Relaxed point defects in Na2SnO3 (C2/c)

Each is one defect in a periodic cell, named by the atoms that it adds and removes. Nearby atoms may have rearranged, and its site needn't be the most stable one. Unless it was free, the lattice is the bulk crystal's, which may come from another functional.

One O vacancy (Na32O47Sn16), relaxed in HSE06:
95
Lattice="-11.0589 0 0.0209 5.5294 -9.5875 -0.0104 -1.8648 0 10.9237" pbc="T T T"
Na -4.149 -7.193 0.02
O -5.293 -8.76 1.6
O 0.243 -8.761 1.571
O -2.214 -6.978 1.586
O 3.318 -6.978 1.582
O -4.984 -5.742 1.581
O 0.545 -5.743 1.553
O -8.053 -3.969 1.584
O -2.522 -3.966 1.578
O -4.973 -2.184 1.584
O 0.552 -2.185 1.58
O -7.745 -0.953 1.579
O -2.215 -0.944 1.562
Na -3.236 -8.758 2.72
Na 2.292 -8.76 2.703
Sn -6.003 -7.165 2.745
Sn -0.475 -7.168 2.718
Sn -3.233 -5.561 2.723
Sn 2.289 -5.558 2.707
Na -6.004 -3.958 2.715
Na -0.472 -3.964 2.714
Sn -8.765 -2.374 2.735
Sn -3.236 -2.369 2.722
Sn -6.001 -0.77 2.728
Sn -0.473 -0.769 2.725
O -1.189 -8.764 3.863
O 4.346 -8.757 3.882
O -4.265 -6.973 3.885
O 1.264 -6.977 3.853
O -7.023 -5.74 3.905
O -1.491 -5.739 3.881
O -3.95 -3.963 3.87
O 1.577 -3.97 3.859
O -7.022 -2.192 3.872
O -1.498 -2.185 3.861
O -9.783 -0.949 3.898
O -4.253 -0.943 3.884
Na -4.984 -8.876 5.446
Na 3.069 -7.183 5.364
Na -5.094 -5.404 5.373
Na -2.236 -4.008 5.445
Na 0.488 -8.838 5.454
Na -2.333 -7.175 5.46
Na 0.364 -5.546 5.453
Na -7.788 -4.031 5.468
Na -10.602 -2.399 5.47
Na -5.084 -2.362 5.473
Na -7.909 -0.764 5.462
Na -2.379 -0.745 5.46
O -3.148 -8.654 7.004
O 2.397 -8.605 7.004
O -0.375 -7.385 7.033
O -8.965 -5.607 7.046
O -3.488 -5.61 7.025
O -5.92 -3.844 7.026
O -0.384 -3.842 7.012
O -3.144 -2.594 7.037
O -11.72 -0.826 7.034
O -6.207 -0.814 7.036
O -8.67 -2.596 7.053
Sn -6.876 -8.787 8.198
Sn -1.404 -8.804 8.17
Sn -4.21 -7.237 8.194
Sn 1.367 -7.201 8.176
Na -6.948 -5.58 8.244
Na -1.417 -5.615 8.173
Sn -9.698 -4.012 8.193
Sn -4.168 -4.014 8.185
Sn -6.93 -2.404 8.188
Sn -1.399 -2.405 8.17
Na -9.689 -0.827 8.214
Na -4.153 -0.806 8.184
O 0.338 -8.624 9.333
O -7.959 -7.368 9.344
O -2.452 -7.386 9.295
O -4.897 -5.592 9.343
O 0.645 -5.605 9.317
O -2.419 -3.827 9.337
O -10.724 -2.601 9.335
O -5.189 -2.59 9.322
O -7.638 -0.81 9.334
O -2.102 -0.788 9.302
O -7.954 -3.825 9.356
O -5.153 -8.681 9.455
Na -3.31 -8.829 10.914
Na 2.224 -8.823 10.896
Na -0.489 -7.183 10.902
Na -3.189 -5.553 10.906
Na -8.719 -5.546 10.929
Na -6.082 -4.021 10.92
Na -0.555 -4.031 10.899
Na -8.787 -2.38 10.916
Na -3.251 -2.39 10.911
Na -11.477 -0.762 10.935
Na -5.947 -0.751 10.914
